Relaxed structures: Fm-3m NaF(100) on I41/amd HfSiO4(110)

8 cells of NaF(100) on 3 of HfSiO4(110), with [010] along [1-10]; the film is strained by +2.0% and −1.6% in the plane and +0.2% along its normal. The learned potential PET-MAD placed the film on the substrate, for up to three pairs of terminations. DFT then relaxed up to 6 Å on each side of the interface, with the rest of the substrate held and the rest of the film rigid, and the same atoms of each slab alone.

The strained slab of Fm-3m NaF(100) alone (64 F and 64 Na atoms), relaxed in r2SCAN+rVV10:
128
Lattice="-7.7998 5.0152 0 -0.9373 -10.0304 0 0 0 30.24" pbc="T T F"
F -2.035 -6.908 7.111
Na -3.985 -5.655 7.128
Na -0.826 -5.028 7.128
F -5.935 -4.401 7.111
F -2.776 -3.774 7.111
Na -7.885 -3.147 7.128
Na -4.726 -2.52 7.128
Na -1.566 -1.893 7.128
F -6.675 -1.266 7.111
F -3.516 -0.639 7.111
F -0.357 -0.013 7.111
Na -5.466 0.614 7.128
Na -2.307 1.241 7.128
F -7.416 1.868 7.111
F -4.257 2.495 7.111
Na -6.207 3.749 7.128
Na -2.035 -6.908 9.406
F -3.985 -5.654 9.409
F -0.826 -5.027 9.409
Na -5.935 -4.401 9.406
Na -2.776 -3.774 9.406
F -7.885 -3.147 9.409
F -4.726 -2.52 9.409
F -1.567 -1.893 9.409
Na -6.676 -1.266 9.406
Na -3.517 -0.639 9.406
Na -0.357 -0.012 9.406
F -5.466 0.615 9.409
F -2.307 1.242 9.409
Na -7.417 1.869 9.406
Na -4.257 2.495 9.406
F -6.207 3.749 9.409
F -2.035 -6.908 11.695
Na -3.985 -5.654 11.695
Na -0.826 -5.027 11.695
F -5.935 -4.4 11.695
F -2.776 -3.773 11.695
Na -7.885 -3.147 11.695
Na -4.726 -2.52 11.695
Na -1.567 -1.893 11.695
F -6.676 -1.266 11.695
F -3.516 -0.639 11.695
F -0.357 -0.012 11.695
Na -5.467 0.615 11.695
Na -2.307 1.242 11.695
F -7.416 1.869 11.695
F -4.257 2.496 11.695
Na -6.207 3.749 11.695
Na -2.035 -6.908 13.981
F -3.985 -5.654 13.981
F -0.826 -5.027 13.981
Na -5.935 -4.4 13.981
Na -2.776 -3.773 13.981
F -7.885 -3.146 13.981
F -4.726 -2.519 13.981
F -1.567 -1.892 13.981
Na -6.676 -1.266 13.981
Na -3.517 -0.639 13.981
Na -0.357 -0.012 13.981
F -5.467 0.615 13.981
F -2.307 1.242 13.981
Na -7.417 1.869 13.981
Na -4.257 2.496 13.981
F -6.207 3.75 13.981
F -2.035 -6.908 16.259
Na -3.985 -5.654 16.259
Na -0.826 -5.027 16.259
F -5.935 -4.4 16.259
F -2.776 -3.773 16.259
Na -7.885 -3.146 16.259
Na -4.726 -2.519 16.259
Na -1.567 -1.892 16.259
F -6.676 -1.266 16.259
F -3.517 -0.639 16.259
F -0.357 -0.012 16.259
Na -5.467 0.615 16.259
Na -2.307 1.242 16.259
F -7.417 1.869 16.259
F -4.257 2.496 16.259
Na -6.207 3.75 16.259
Na -2.035 -6.908 18.536
F -3.985 -5.654 18.536
F -0.826 -5.027 18.536
Na -5.935 -4.4 18.536
Na -2.776 -3.773 18.536
F -7.885 -3.146 18.536
F -4.726 -2.519 18.536
F -1.567 -1.892 18.536
Na -6.676 -1.266 18.536
Na -3.517 -0.639 18.536
Na -0.357 -0.012 18.536
F -5.467 0.615 18.536
F -2.307 1.242 18.536
Na -7.417 1.869 18.536
Na -4.257 2.496 18.536
F -6.207 3.75 18.536
F -2.029 -6.903 20.824
Na -3.979 -5.651 20.83
Na -0.82 -5.024 20.83
F -5.929 -4.395 20.824
F -2.769 -3.769 20.824
Na -7.879 -3.143 20.83
Na -4.72 -2.517 20.83
Na -1.56 -1.89 20.83
F -6.669 -1.261 20.824
F -3.51 -0.634 20.824
F -0.351 -0.007 20.824
Na -5.46 0.618 20.83
Na -2.301 1.245 20.83
F -7.41 1.874 20.824
F -4.251 2.501 20.824
Na -6.201 3.752 20.83
Na -2.035 -6.91 23.103
F -3.983 -5.654 23.139
F -0.824 -5.028 23.139
Na -5.935 -4.402 23.103
Na -2.775 -3.775 23.103
F -7.883 -3.147 23.139
F -4.724 -2.52 23.139
F -1.565 -1.893 23.139
Na -6.675 -1.267 23.103
Na -3.516 -0.64 23.103
Na -0.357 -0.014 23.103
F -5.465 0.615 23.139
F -2.305 1.241 23.139
Na -7.416 1.867 23.103
Na -4.257 2.494 23.103
F -6.205 3.749 23.139
